Relaxed structures from a DFT study of B in place of Al at the 180° domain wall on (21-30) in wurtzite AlN

They can include metastable forms and reference structures, such as a clean host or a free molecule. Learned potentials proposed many of the starting structures, and made any amorphous part.

The defect with the wall at one place (Al107BN108), relaxed in r2SCAN+rVV10:
216
Lattice="10.0516 0 0 0 8.0474 0 -0.0002 2.8696 26.946" pbc="T T T"
N 2.689 0.237 0.372
Al 4.592 0.248 0.376
N 7.715 0.237 0.372
Al 9.618 0.248 0.378
N 0.175 1.942 0.709
Al 2.079 1.93 0.71
N 5.201 1.942 0.707
Al 7.105 1.93 0.71
N 2.683 5.417 1.378
Al 4.595 5.419 1.385
N 7.711 5.417 1.379
Al 9.621 5.419 1.388
N 0.189 7.134 1.682
Al 2.066 7.127 1.671
N 5.215 7.134 1.678
Al 7.093 7.128 1.671
N 2.699 2.538 2.346
Al 4.581 2.537 2.341
N 7.725 2.539 2.347
Al 9.607 2.537 2.345
N 0.186 4.255 2.688
Al 2.07 4.259 2.676
N 5.213 4.255 2.681
Al 7.097 4.26 2.676
N 2.693 7.709 3.339
Al 4.584 7.711 3.343
N 7.719 7.709 3.339
Al 9.61 7.712 3.347
N 0.181 1.389 3.681
Al 2.073 1.385 3.677
N 5.207 1.388 3.674
Al 7.099 1.385 3.677
N 2.694 4.83 4.343
Al 4.585 4.831 4.343
N 7.721 4.83 4.342
Al 9.611 4.831 4.353
N 0.182 6.559 4.674
Al 2.075 6.558 4.669
N 5.207 6.558 4.668
Al 7.101 6.558 4.668
N 2.695 1.959 5.338
Al 4.587 1.959 5.336
N 7.721 1.959 5.338
Al 9.613 1.96 5.345
N 0.182 3.686 5.689
Al 2.074 3.684 5.675
N 5.209 3.684 5.672
Al 7.102 3.685 5.674
N 2.695 7.131 6.332
Al 4.588 7.132 6.331
N 7.722 7.132 6.331
Al 9.613 7.133 6.339
N 0.182 0.812 6.678
Al 2.074 0.809 6.668
N 5.209 0.809 6.664
Al 7.101 0.809 6.667
N 2.693 4.257 7.338
Al 4.587 4.258 7.333
N 7.724 4.258 7.335
Al 9.616 4.258 7.359
N 0.183 5.991 7.675
Al 2.074 5.985 7.665
N 5.21 5.984 7.66
Al 7.103 5.984 7.662
N 2.698 1.382 8.326
Al 4.589 1.382 8.325
N 7.722 1.384 8.328
Al 9.612 1.387 8.343
N 0.185 3.105 8.703
Al 2.076 3.105 8.668
N 5.209 3.107 8.659
Al 7.101 3.108 8.663
N 2.697 6.56 9.325
Al 4.588 6.558 9.321
N 7.724 6.561 9.321
Al 9.616 6.57 9.339
N 0.185 8.306 9.689
Al 2.077 8.287 9.66
N 5.21 8.283 9.655
Al 7.102 8.284 9.659
N 2.693 3.669 10.332
Al 4.596 3.671 10.325
N 7.73 3.686 10.316
Al 9.613 3.679 10.376
N 0.194 5.404 10.645
Al 2.08 5.402 10.647
N 5.208 5.402 10.642
Al 7.1 5.406 10.642
N 7.731 8.849 11.319
N 2.691 8.869 11.32
Al 4.598 8.863 11.317
Al 9.616 8.868 11.368
N 5.26 2.533 11.646
Al 2.043 2.541 11.671
Al 7.165 2.537 11.661
N 0.12 2.585 11.826
Al 9.613 5.923 12.306
N 2.695 5.961 12.314
Al 4.597 5.965 12.307
N 7.73 5.976 12.296
N 0.194 7.656 12.641
Al 2.082 7.688 12.63
N 5.206 7.693 12.632
Al 7.099 7.693 12.633
N 2.745 3.109 13.288
Al 4.612 3.101 13.295
N 7.946 3.112 13.293
B 9.618 3.094 13.294
N 0.127 4.624 13.584
Al 2.037 4.783 13.616
N 5.266 4.806 13.618
Al 7.162 4.802 13.621
N 2.705 8.3 14.284
Al 4.593 8.298 14.293
N 7.742 8.279 14.286
Al 9.609 8.322 14.261
N 0.106 2.076 14.431
Al 2.049 1.963 14.534
N 5.268 1.946 14.563
Al 7.194 1.966 14.569
N 2.681 5.413 15.231
Al 4.598 5.423 15.237
Al 9.62 5.404 15.213
N 7.724 5.432 15.254
N 0.186 7.125 15.538
Al 2.089 7.113 15.565
N 5.199 7.119 15.579
Al 7.107 7.118 15.576
N 2.134 2.524 16.294
Al 5.326 2.544 16.315
N 7.225 2.548 16.33
Al 0.232 2.569 16.264
Al 2.773 4.212 16.644
N 4.679 4.225 16.65
Al 7.82 4.243 16.667
N 9.717 4.254 16.657
Al 0.268 7.708 17.308
N 2.177 7.707 17.317
Al 5.291 7.716 17.331
N 7.2 7.719 17.328
Al 2.787 9.423 17.594
N 4.669 9.433 17.609
Al 7.827 9.424 17.617
N 9.703 9.43 17.582
Al 0.287 4.835 18.285
N 2.167 4.83 18.284
Al 5.302 4.831 18.282
N 7.185 4.841 18.296
N 4.675 6.55 18.624
Al 2.793 6.553 18.614
Al 7.818 6.56 18.62
N 9.702 6.555 18.616
Al 0.28 10.007 19.262
N 2.171 10.002 19.268
Al 5.302 10.006 19.28
N 7.196 10.005 19.281
Al 2.791 3.677 19.613
N 4.682 3.681 19.616
Al 7.815 3.682 19.618
N 9.708 3.681 19.61
Al 0.28 7.13 20.279
N 2.169 7.125 20.279
Al 5.305 7.127 20.285
N 7.195 7.129 20.285
Al 2.788 8.853 20.603
N 4.682 8.854 20.608
Al 7.816 8.856 20.61
N 9.71 8.858 20.599
Al 0.278 4.252 21.273
N 2.169 4.253 21.273
Al 5.304 4.253 21.277
N 7.196 4.255 21.278
Al 2.79 5.978 21.609
N 4.682 5.978 21.612
Al 7.817 5.98 21.612
N 9.709 5.979 21.607
Al 0.277 9.427 22.269
N 2.171 9.426 22.27
Al 5.303 9.427 22.275
N 7.197 9.427 22.276
Al 2.793 3.105 22.602
N 4.683 3.106 22.606
Al 7.819 3.106 22.605
N 9.709 3.106 22.605
N 2.171 6.549 23.272
N 7.197 6.55 23.274
Al 0.279 6.552 23.27
Al 5.305 6.552 23.272
Al 2.793 8.274 23.599
N 4.685 8.277 23.606
Al 7.82 8.274 23.602
N 9.711 8.277 23.603
Al 0.282 3.677 24.271
N 2.165 3.682 24.264
Al 5.308 3.677 24.272
N 7.191 3.682 24.267
Al 2.796 5.4 24.605
N 4.679 5.398 24.602
Al 7.823 5.401 24.607
N 9.705 5.399 24.601
Al 0.285 8.857 25.274
N 2.163 8.85 25.265
Al 5.311 8.857 25.275
N 7.189 8.851 25.268
Al 2.783 10.565 25.561
N 4.693 10.567 25.568
Al 7.809 10.565 25.562
N 9.72 10.568 25.569
Al 0.273 6.007 26.239
N 2.176 5.995 26.24
Al 5.299 6.007 26.238
N 7.203 5.996 26.241
Al 2.785 7.689 26.569
N 4.688 7.7 26.574
Al 7.812 7.689 26.571
N 9.716 7.701 26.575

The defect with the wall at one place (Al107BN108), relaxed in r2SCAN+rVV10:
216
Lattice="10.0516 0 0 0 8.0474 0 -0.0002 2.8696 26.946" pbc="T T T"
N 2.69 0.237 0.373
Al 4.593 0.248 0.377
N 7.716 0.237 0.372
Al 9.619 0.248 0.378
N 0.176 1.943 0.708
Al 2.08 1.93 0.709
N 5.202 1.942 0.707
Al 7.106 1.93 0.709
N 2.684 5.417 1.379
Al 4.595 5.419 1.386
N 7.711 5.417 1.379
Al 9.621 5.419 1.388
N 0.189 7.134 1.682
Al 2.067 7.127 1.672
N 5.216 7.134 1.679
Al 7.093 7.127 1.671
N 2.699 2.538 2.346
Al 4.581 2.537 2.341
N 7.725 2.538 2.346
Al 9.607 2.537 2.344
N 0.186 4.255 2.688
Al 2.07 4.259 2.677
N 5.213 4.255 2.682
Al 7.096 4.26 2.676
N 2.693 7.709 3.339
Al 4.584 7.711 3.343
N 7.719 7.709 3.339
Al 9.61 7.711 3.347
N 0.18 1.389 3.68
Al 2.072 1.385 3.677
N 5.206 1.388 3.674
Al 7.099 1.385 3.676
N 2.693 4.83 4.344
Al 4.584 4.831 4.344
N 7.72 4.83 4.342
Al 9.611 4.831 4.353
N 0.181 6.559 4.675
Al 2.074 6.558 4.67
N 5.206 6.558 4.668
Al 7.1 6.558 4.668
N 2.693 1.96 5.338
Al 4.585 1.959 5.336
N 7.72 1.96 5.337
Al 9.611 1.96 5.344
N 0.18 3.685 5.69
Al 2.072 3.684 5.676
N 5.207 3.684 5.673
Al 7.1 3.684 5.673
N 2.693 7.131 6.333
Al 4.586 7.131 6.331
N 7.72 7.132 6.331
Al 9.611 7.133 6.338
N 0.18 0.812 6.677
Al 2.072 0.809 6.667
N 5.207 0.809 6.663
Al 7.099 0.809 6.665
N 2.691 4.257 7.339
Al 4.584 4.258 7.334
N 7.722 4.257 7.335
Al 9.614 4.258 7.359
N 0.181 5.991 7.675
Al 2.071 5.985 7.665
N 5.207 5.983 7.661
Al 7.1 5.984 7.661
N 2.695 1.383 8.325
Al 4.586 1.383 8.323
N 7.719 1.384 8.326
Al 9.609 1.387 8.341
N 0.181 3.105 8.704
Al 2.073 3.105 8.67
N 5.206 3.107 8.661
Al 7.098 3.108 8.662
N 2.693 6.56 9.326
Al 4.585 6.558 9.321
N 7.721 6.56 9.321
Al 9.613 6.57 9.339
N 0.182 8.307 9.686
Al 2.073 8.287 9.658
N 5.206 8.283 9.652
Al 7.099 8.284 9.654
N 2.689 3.668 10.335
Al 4.592 3.672 10.327
N 7.726 3.685 10.316
Al 9.609 3.68 10.377
N 0.19 5.404 10.646
Al 2.076 5.402 10.649
N 5.204 5.403 10.644
Al 7.096 5.405 10.643
N 7.727 8.848 11.312
N 2.687 8.869 11.316
Al 4.591 8.864 11.313
Al 9.611 8.868 11.363
N 5.257 2.53 11.649
Al 2.039 2.539 11.677
Al 7.163 2.535 11.66
N 0.114 2.584 11.83
Al 9.61 5.922 12.309
N 2.691 5.964 12.317
Al 4.594 5.966 12.312
N 7.726 5.977 12.297
N 0.189 7.657 12.634
Al 2.076 7.694 12.628
N 5.203 7.698 12.628
Al 7.094 7.696 12.626
N 2.733 3.102 13.292
Al 4.607 3.104 13.291
N 7.932 3.103 13.291
B 9.616 3.101 13.287
N 0.114 4.625 13.584
Al 2.037 4.782 13.611
N 5.258 4.811 13.623
Al 7.163 4.8 13.616
N 2.697 8.304 14.28
Al 4.589 8.292 14.287
N 7.732 8.281 14.276
Al 9.607 8.313 14.252
N 0.119 2.071 14.453
Al 2.034 1.976 14.583
N 5.261 1.957 14.603
Al 7.156 1.968 14.596
N 2.698 5.396 15.255
Al 4.586 5.404 15.272
N 7.736 5.408 15.283
Al 9.606 5.379 15.251
N 0.179 7.116 15.527
Al 2.091 7.114 15.553
N 5.195 7.117 15.572
Al 7.109 7.118 15.564
N 2.677 2.54 16.224
Al 4.596 2.557 16.229
N 7.718 2.563 16.242
Al 9.611 2.59 16.179
Al 2.085 4.239 16.568
Al 7.099 4.247 16.574
N 0.187 4.26 16.569
N 5.194 4.251 16.579
Al 0.272 7.708 17.296
N 2.174 7.698 17.309
Al 5.301 7.72 17.322
N 7.204 7.714 17.317
Al 2.78 9.394 17.641
N 4.684 9.412 17.646
Al 7.827 9.405 17.64
N 9.736 9.419 17.597
Al 0.274 4.844 18.322
N 2.185 4.838 18.32
Al 5.293 4.844 18.332
N 7.202 4.845 18.324
Al 2.8 6.549 18.611
N 4.676 6.558 18.623
Al 7.825 6.553 18.611
N 9.702 6.559 18.61
Al 0.286 10.005 19.256
N 2.167 10.005 19.28
Al 5.314 10.006 19.278
N 7.199 10.008 19.279
Al 2.798 3.677 19.613
N 4.68 3.674 19.623
Al 7.823 3.683 19.611
N 9.706 3.675 19.611
Al 0.284 7.135 20.276
N 2.174 7.131 20.277
Al 5.31 7.134 20.286
N 7.2 7.132 20.279
Al 2.795 8.854 20.612
N 4.688 8.859 20.614
Al 7.821 8.856 20.612
N 9.713 8.861 20.599
Al 0.283 4.251 21.276
N 2.173 4.251 21.277
Al 5.309 4.252 21.283
N 7.2 4.252 21.278
Al 2.793 5.978 21.606
N 4.686 5.979 21.609
Al 7.819 5.98 21.606
N 9.713 5.979 21.602
Al 0.28 9.428 22.27
N 2.174 9.427 22.275
Al 5.306 9.428 22.279
N 7.2 9.428 22.276
Al 2.796 3.106 22.605
N 4.686 3.106 22.61
Al 7.822 3.107 22.605
N 9.712 3.106 22.605
N 2.174 6.549 23.27
N 7.2 6.549 23.271
Al 0.282 6.552 23.267
Al 5.308 6.552 23.271
Al 2.796 8.274 23.601
N 4.687 8.276 23.608
Al 7.822 8.274 23.601
N 9.714 8.277 23.603
Al 0.284 3.677 24.272
N 2.167 3.682 24.267
Al 5.31 3.678 24.275
N 7.194 3.682 24.267
Al 2.798 5.401 24.605
N 4.681 5.399 24.601
Al 7.825 5.401 24.605
N 9.707 5.399 24.599
Al 0.287 8.857 25.274
N 2.165 8.85 25.267
Al 5.313 8.857 25.276
N 7.191 8.851 25.267
Al 2.785 10.565 25.562
N 4.695 10.567 25.57
Al 7.811 10.565 25.562
N 9.722 10.567 25.569
Al 0.274 6.008 26.238
N 2.178 5.995 26.24
Al 5.3 6.008 26.238
N 7.205 5.995 26.24
Al 2.786 7.689 26.57
N 4.69 7.7 26.575
Al 7.814 7.689 26.571
N 9.717 7.701 26.575
